Relaxed structures: Al6MoO12

In Al6MoO12, every Al atom was replaced by Sc, In or La. Each began in the structure of Al6MoO12, and the atoms and the lattice relaxed within its symmetry.

Al6MoO12 (R-3), relaxed in r2SCAN (VASP):
{"group": "R-3", "cell": {"a": 8.59, "c": 8.039}, "sites": [["Al", "18f", 0.0174, 0.779, 0.6351], ["Mo", "3a", 0, 0, 0], ["O", "18f", 0.0004, 0.8147, 0.8705], ["O", "18f", 0.0102, 0.8038, 0.3859]]}

Al6MoO12 (R-3), relaxed in MS1 (VASP):
{"group": "R-3", "cell": {"a": 8.615, "c": 8.071}, "sites": [["Al", "18f", 0.0175, 0.7792, 0.6353], ["Mo", "3a", 0, 0, 0], ["O", "18f", 0, 0.8148, 0.8706], ["O", "18f", 0.0103, 0.8036, 0.3861]]}

Sc6MoO12 (R-3), relaxed in r2SCAN (VASP):
{"group": "R-3", "cell": {"a": 9.253, "c": 8.752}, "sites": [["Mo", "3a", 0, 0, 0], ["O", "18f", 0.0247, 0.8076, 0.3947], ["O", "18f", 0.0257, 0.8406, 0.88], ["Sc", "18f", 0.0339, 0.7834, 0.6394]]}

Sc6MoO12 (R-3), relaxed in PBEsol (Quantum ESPRESSO):
{"group": "R-3", "cell": {"a": 9.181, "c": 8.691}, "sites": [["Mo", "3a", 0, 0, 0], ["O", "18f", 0.025, 0.808, 0.3946], ["O", "18f", 0.0259, 0.8399, 0.8792], ["Sc", "18f", 0.0338, 0.7826, 0.6384]]}

Sc6MoO12 (R-3), relaxed in MS1 (VASP):
{"group": "R-3", "cell": {"a": 9.306, "c": 8.787}, "sites": [["Mo", "3a", 0, 0, 0], ["O", "18f", 0.0247, 0.807, 0.395], ["O", "18f", 0.0252, 0.8408, 0.8802], ["Sc", "18f", 0.034, 0.7836, 0.6399]]}

In6MoO12 (R-3), relaxed in r2SCAN (VASP):
{"group": "R-3", "cell": {"a": 9.524, "c": 8.97}, "sites": [["In", "18f", 0.0338, 0.784, 0.6447], ["Mo", "3a", 0, 0, 0], ["O", "18f", 0.0175, 0.8405, 0.8815], ["O", "18f", 0.0195, 0.8008, 0.3946]]}

In6MoO12 (R-3), relaxed in PBEsol (Quantum ESPRESSO):
{"group": "R-3", "cell": {"a": 9.486, "c": 8.933}, "sites": [["In", "18f", 0.034, 0.7837, 0.6444], ["Mo", "3a", 0, 0, 0], ["O", "18f", 0.017, 0.8401, 0.8811], ["O", "18f", 0.0196, 0.8008, 0.3947]]}

In6MoO12 (R-3), relaxed in MS1 (VASP):
{"group": "R-3", "cell": {"a": 9.575, "c": 8.981}, "sites": [["In", "18f", 0.0327, 0.7838, 0.6437], ["Mo", "3a", 0, 0, 0], ["O", "18f", 0.0144, 0.8393, 0.8812], ["O", "18f", 0.0195, 0.8008, 0.3946]]}

La6MoO12 (R-3), relaxed in r2SCAN (VASP):
{"group": "R-3", "cell": {"a": 10.287, "c": 9.929}, "sites": [["La", "18f", 0.0479, 0.7915, 0.6485], ["Mo", "3a", 0, 0, 0], ["O", "18f", 0.0373, 0.8097, 0.4044], ["O", "18f", 0.0403, 0.8645, 0.8938]]}

La6MoO12 (R-3), relaxed in PBEsol (Quantum ESPRESSO):
{"group": "R-3", "cell": {"a": 10.209, "c": 9.866}, "sites": [["La", "18f", 0.0485, 0.7913, 0.6483], ["Mo", "3a", 0, 0, 0], ["O", "18f", 0.0384, 0.8104, 0.405], ["O", "18f", 0.0403, 0.8635, 0.8937]]}

La6MoO12 (R-3), relaxed in MS1 (VASP):
{"group": "R-3", "cell": {"a": 10.289, "c": 9.942}, "sites": [["La", "18f", 0.0474, 0.7913, 0.6478], ["Mo", "3a", 0, 0, 0], ["O", "18f", 0.0372, 0.8098, 0.4044], ["O", "18f", 0.0384, 0.863, 0.8936]]}
